Relaxed surfaces of SrCu2O4 (I41/amd)

Miller indices refer to the conventional cell with roughly a = 5.5 Å, c = 12.6 Å. A slab's termination, or an adsorbate's site, needn't be the most stable one. Unless it was free, the lattice is the bulk crystal's, which may come from another functional.

A (105) slab with OH added as an adsorbate (16 Cu, 1 H, 33 O and 8 Sr atoms, net moment 1 μB), relaxed in r2SCAN with the first 37 atoms held:
58
Lattice="5.3863 0 0 -2.6932 15.0268 0 0 0 24.962" pbc="T T F"
O 3.173 5.989 6.709
Cu 3.831 4.513 7.249
O 0.006 11.966 7.245
O 2.729 11.96 7.235
Sr 1.513 7.543 7.46
Cu -1.32 10.77 7.502
Cu 1.369 10.835 7.619
O 2.735 3.16 7.654
O -0.293 3.302 7.727
O 0.036 9.623 7.926
O 2.713 9.629 7.947
Cu 3.97 1.967 8.161
Sr -1.379 13.839 8.174
O 2.773 0.74 8.781
O 5.212 0.784 8.804
O -0.015 6.97 9.419
O 2.66 7.051 9.593
Cu 1.309 14.697 9.577
Sr 1.278 2.77 9.684
Cu 4.008 5.882 9.964
Cu 1.316 5.977 10.172
Sr -1.319 9.107 10.196
O 0.101 13.462 10.162
O 2.541 13.504 10.194
O -0.028 4.837 10.589
Cu 1.334 12.212 10.612
O 2.668 4.863 10.655
O 0.124 11.01 11.234
O 2.569 11.029 11.228
O 2.719 2.149 11.807
O 0.028 2.176 11.873
Cu 1.359 9.827 11.85
Cu 4.07 1.035 12.29
O 0.152 8.535 12.268
O 2.592 8.577 12.3
Sr -1.374 12.932 12.266
Cu 1.378 1.13 12.498
Sr 3.997 4.24 12.78
Cu 1.379 7.341 12.884
O 0.035 15.014 12.927
O 0.023 0.006 12.97
O 2.584 6.22 13.665
O 0.145 6.277 13.665
Cu 1.327 5.046 14.304
Sr -1.336 8.196 14.287
O 0 12.403 14.524
O 2.679 12.407 14.529
O 2.4 3.638 14.699
Cu 1.341 11.197 14.844
O 0.042 3.942 14.861
Cu -1.353 11.262 14.961
Sr 1.341 14.502 15.005
Cu 1.058 2.518 15.21
O -0.021 10.069 15.222
O 2.703 10.069 15.227
O 2.084 1.08 15.426
O 4.978 1.614 15.803
H 4.272 2.279 15.801

A (105) slab with OH added as an adsorbate (16 Cu, 1 H, 33 O and 8 Sr atoms, net moment 1 μB), relaxed in r2SCAN with the first 37 atoms held:
58
Lattice="5.3863 0 0 -2.6932 15.0268 0 0 0 24.962" pbc="T T F"
O 3.173 5.989 6.709
Cu 3.831 4.513 7.249
O 0.006 11.966 7.245
O 2.729 11.96 7.235
Sr 1.513 7.543 7.46
Cu -1.32 10.77 7.502
Cu 1.369 10.835 7.619
O 2.735 3.16 7.654
O -0.293 3.302 7.727
O 0.036 9.623 7.926
O 2.713 9.629 7.947
Cu 3.97 1.967 8.161
Sr -1.379 13.839 8.174
O 2.773 0.74 8.781
O 5.212 0.784 8.804
O -0.015 6.97 9.419
O 2.66 7.051 9.593
Cu 1.309 14.697 9.577
Sr 1.278 2.77 9.684
Cu 4.008 5.882 9.964
Cu 1.316 5.977 10.172
Sr -1.319 9.107 10.196
O 0.101 13.462 10.162
O 2.541 13.504 10.194
O -0.028 4.837 10.589
Cu 1.334 12.212 10.612
O 2.668 4.863 10.655
O 0.124 11.01 11.234
O 2.569 11.029 11.228
O 2.719 2.149 11.807
O 0.028 2.176 11.873
Cu 1.359 9.827 11.85
Cu 4.07 1.035 12.29
O 0.152 8.535 12.268
O 2.592 8.577 12.3
Sr -1.374 12.932 12.266
Cu 1.378 1.13 12.498
Sr 4.084 4.266 12.779
Cu 1.383 7.337 12.891
O 0.03 15.005 12.918
O 0.025 0.035 13.04
O 0.174 6.227 13.666
O 2.599 6.257 13.688
Cu 1.398 5.019 14.309
Sr -1.317 8.17 14.281
O -0.018 12.386 14.524
O 2.667 12.394 14.54
O 0.186 3.747 14.718
O 2.66 3.83 14.777
Cu 1.329 11.179 14.852
Cu -1.368 11.243 14.966
Sr 1.259 14.438 14.965
O -0.033 10.057 15.239
O 2.691 10.052 15.234
Cu 1.396 2.519 15.259
H 3.803 2.676 15.603
O 2.525 1.218 15.945
O 3.912 1.751 15.937

A (105) slab (16 Cu, 32 O and 8 Sr atoms), relaxed in r2SCAN with the first 37 atoms held:
56
Lattice="5.3863 0 0 -2.6932 15.0268 0 0 0 24.962" pbc="T T F"
O 3.173 5.989 6.709
Cu 3.831 4.513 7.249
O 0.006 11.966 7.245
O 2.729 11.96 7.235
Sr 1.513 7.543 7.46
Cu -1.32 10.77 7.502
Cu 1.369 10.835 7.619
O 2.735 3.16 7.654
O -0.293 3.302 7.727
O 0.036 9.623 7.926
O 2.713 9.629 7.947
Cu 3.97 1.967 8.161
Sr -1.379 13.839 8.174
O 2.773 0.74 8.781
O 5.212 0.784 8.804
O -0.015 6.97 9.419
O 2.66 7.051 9.593
Cu 1.309 14.697 9.577
Sr 1.278 2.77 9.684
Cu 4.008 5.882 9.964
Cu 1.316 5.977 10.172
Sr -1.319 9.107 10.196
O 0.101 13.462 10.162
O 2.541 13.504 10.194
O -0.028 4.837 10.589
Cu 1.334 12.212 10.612
O 2.668 4.863 10.655
O 0.124 11.01 11.234
O 2.569 11.029 11.228
O 2.719 2.149 11.807
O 0.028 2.176 11.873
Cu 1.359 9.827 11.85
Cu 4.07 1.035 12.29
O 0.152 8.535 12.268
O 2.592 8.577 12.3
Sr -1.374 12.932 12.266
Cu 1.378 1.13 12.498
Sr 4.112 4.243 12.774
Cu 1.384 7.341 12.882
O 0.034 14.985 12.865
O 0.015 0.041 13.041
O 0.174 6.228 13.655
O 2.614 6.271 13.676
Cu 1.416 5.047 14.297
Sr -1.316 8.197 14.288
O -0.02 12.403 14.514
O 2.657 12.411 14.539
O 0.295 3.709 14.731
O 2.655 3.858 14.804
Cu 1.324 11.198 14.846
Cu -1.374 11.264 14.964
Sr 1.186 14.486 14.992
Cu 1.561 2.499 15.197
O -0.037 10.074 15.231
O 2.687 10.068 15.223
O 2.216 1.019 15.73

A (105) slab (16 Cu, 32 O and 8 Sr atoms), relaxed in HSE06+D4 with the first 37 atoms held:
56
Lattice="5.3863 0 0 -2.6932 15.0268 0 0 0 24.962" pbc="T T F"
O 3.173 5.989 6.709
Cu 3.831 4.513 7.249
O 0.006 11.966 7.245
O 2.729 11.96 7.235
Sr 1.513 7.543 7.46
Cu -1.32 10.77 7.502
Cu 1.369 10.835 7.619
O 2.735 3.16 7.654
O -0.293 3.302 7.727
O 0.036 9.623 7.926
O 2.713 9.629 7.947
Cu 3.97 1.967 8.161
Sr -1.379 13.839 8.174
O 2.773 0.74 8.781
O 5.212 0.784 8.804
O -0.015 6.97 9.419
O 2.66 7.051 9.593
Cu 1.309 14.697 9.577
Sr 1.278 2.77 9.684
Cu 4.008 5.882 9.964
Cu 1.316 5.977 10.172
Sr -1.319 9.107 10.196
O 0.101 13.462 10.162
O 2.541 13.504 10.194
O -0.028 4.837 10.589
Cu 1.334 12.212 10.612
O 2.668 4.863 10.655
O 0.124 11.01 11.234
O 2.569 11.029 11.228
O 2.719 2.149 11.807
O 0.028 2.176 11.873
Cu 1.359 9.827 11.85
Cu 4.07 1.035 12.29
O 0.152 8.535 12.268
O 2.592 8.577 12.3
Sr -1.374 12.932 12.266
Cu 1.378 1.13 12.498
Sr 4.133 4.246 12.765
O 0.031 14.991 12.847
Cu 1.387 7.354 12.876
O 0.015 0.048 13.031
O 0.19 6.233 13.628
O 2.615 6.287 13.644
Cu 1.433 5.064 14.27
Sr -1.311 8.184 14.258
O -0.022 12.388 14.502
O 2.652 12.392 14.52
O 0.326 3.731 14.708
O 2.68 3.894 14.77
Cu 1.321 11.189 14.818
Cu -1.378 11.252 14.931
Sr 1.172 14.471 14.953
Cu 1.599 2.554 15.198
O -0.043 10.068 15.176
O 2.685 10.061 15.165
O 2.32 1.105 15.7

A (105) slab with OH added as an adsorbate (16 Cu, 1 H, 33 O and 8 Sr atoms, net moment 1 μB), relaxed in HSE06+D4 with the first 37 atoms held:
58
Lattice="5.3863 0 0 -2.6932 15.0268 0 0 0 24.962" pbc="T T F"
O 3.173 5.989 6.709
Cu 3.831 4.513 7.249
O 0.006 11.966 7.245
O 2.729 11.96 7.235
Sr 1.513 7.543 7.46
Cu -1.32 10.77 7.502
Cu 1.369 10.835 7.619
O 2.735 3.16 7.654
O -0.293 3.302 7.727
O 0.036 9.623 7.926
O 2.713 9.629 7.947
Cu 3.97 1.967 8.161
Sr -1.379 13.839 8.174
O 2.773 0.74 8.781
O 5.212 0.784 8.804
O -0.015 6.97 9.419
O 2.66 7.051 9.593
Cu 1.309 14.697 9.577
Sr 1.278 2.77 9.684
Cu 4.008 5.882 9.964
Cu 1.316 5.977 10.172
Sr -1.319 9.107 10.196
O 0.101 13.462 10.162
O 2.541 13.504 10.194
O -0.028 4.837 10.589
Cu 1.334 12.212 10.612
O 2.668 4.863 10.655
O 0.124 11.01 11.234
O 2.569 11.029 11.228
O 2.719 2.149 11.807
O 0.028 2.176 11.873
Cu 1.359 9.827 11.85
Cu 4.07 1.035 12.29
O 0.152 8.535 12.268
O 2.592 8.577 12.3
Sr -1.374 12.932 12.266
Cu 1.378 1.13 12.498
Sr 4.003 4.237 12.768
Cu 1.377 7.353 12.878
O 0.033 15.012 12.902
O 0.024 0.012 12.964
O 2.575 6.238 13.646
O 0.149 6.279 13.629
Cu 1.328 5.062 14.274
Sr -1.337 8.187 14.257
O -0.012 12.402 14.529
O 2.664 12.404 14.529
O 2.434 3.714 14.711
O 0.077 3.911 14.786
Cu 1.327 11.199 14.826
Cu -1.367 11.259 14.938
Sr 1.321 14.491 14.955
O -0.036 10.07 15.169
O 2.692 10.068 15.167
Cu 1.152 2.576 15.256
O 2.309 1.287 15.722
O -0.248 1.533 15.781
H 4.445 2.165 16.001
